Relaxed point defects in BiLiMgO4 (Imma)

Each is one defect in a periodic cell, named by the atoms that it adds and removes. Nearby atoms may have rearranged, and its site needn't be the most stable one. Unless it was free, the lattice is the bulk crystal's, which may come from another functional.

One Bi vacancy (Bi11Li12Mg12O48, net moment 1 μB), relaxed in r2SCAN:
83
Lattice="0 -6.5305 8.3378 0 6.5305 8.3378 -9.239 9.7957 -12.5066" pbc="T T T"
O -8.974 10.025 -10.021
O -8.654 10.141 -8.779
O -7.61 7.872 -8.356
Bi -9.228 6.65 -8.294
O -9.168 12.903 -6.355
O -9.216 6.317 -6.254
Li -7.718 4.897 -6.246
O -6.087 6.394 -6.111
Mg -9.231 14.619 -5.315
Bi -6.209 9.788 -4.167
O -7.636 11.42 -4.207
O -4.713 4.842 -4.098
O -7.565 4.883 -4.112
Bi -6.093 6.499 -4.118
O -7.59 8.101 -4.111
Mg -9.213 5.031 -3.06
O -6.17 3.11 -2.159
O -6.179 9.734 -2.154
O -6.115 6.59 -2.113
O -3.113 3.163 -1.955
Li -7.753 8.157 -2.039
Li -4.716 8.257 -2.037
O -9.229 13.141 -2.007
Mg -6.058 4.832 -1.222
Mg -6.179 11.434 -1.082
O -7.833 4.773 -0.176
Bi -3.05 -0.022 0.03
Bi -3.124 3.245 0.039
O -4.529 4.91 0.013
Bi -3.096 6.548 -0.004
O -7.871 8.107 0
O -4.529 8.171 -0.011
Bi -9.229 9.838 0.025
O -7.803 11.393 0.039
O -4.499 1.59 0.055
O -1.63 1.639 0.06
Mg -6.202 8.148 1.105
Mg -6.16 1.553 1.178
O -2.989 -0.091 2.039
O -3.168 3.358 2.031
Li -7.585 5.043 2
O -3.086 6.466 2.006
O -9.234 9.806 2.047
Li -4.541 4.949 2.11
O -6.154 6.432 2.123
Li -4.661 11.38 2.092
O -6.364 3.286 2.165
O -6.156 9.843 2.165
Li -1.703 -1.74 2.323
Mg -3.097 1.632 3.041
Mg -3.039 8.16 3.078
O -4.746 4.865 4.124
Bi -6.166 6.503 4.144
O -1.47 -1.77 4.221
O -4.748 1.653 4.183
O -1.593 1.836 4.201
Bi -0.207 3.286 4.15
O -1.497 4.965 4.176
O -7.593 8.127 4.176
O -4.721 8.119 4.164
Bi -6.156 9.747 4.169
Mg -3.012 -1.676 5.32
Mg -3.13 4.916 5.312
Li -1.846 1.719 6.065
O -6.102 6.543 6.147
Li -1.492 -4.906 6.265
O -3.004 0.057 6.329
Li -4.581 8.094 6.258
O -3.116 3.222 6.358
O -3.077 6.605 6.361
Li -7.515 7.927 6.417
Mg -0.008 -2.034 7.47
O -1.646 1.625 8.322
O -1.671 -1.64 8.365
Bi -3.068 3.268 8.37
O -4.506 4.895 8.377
O -1.62 4.88 8.363
Mg -0.012 1.66 9.515
Li -1.542 -1.496 10.429
O -3.107 3.321 10.374
O -0.014 -3.119 10.464
O -0.017 -0.07 10.503
O -1.413 1.621 12.543
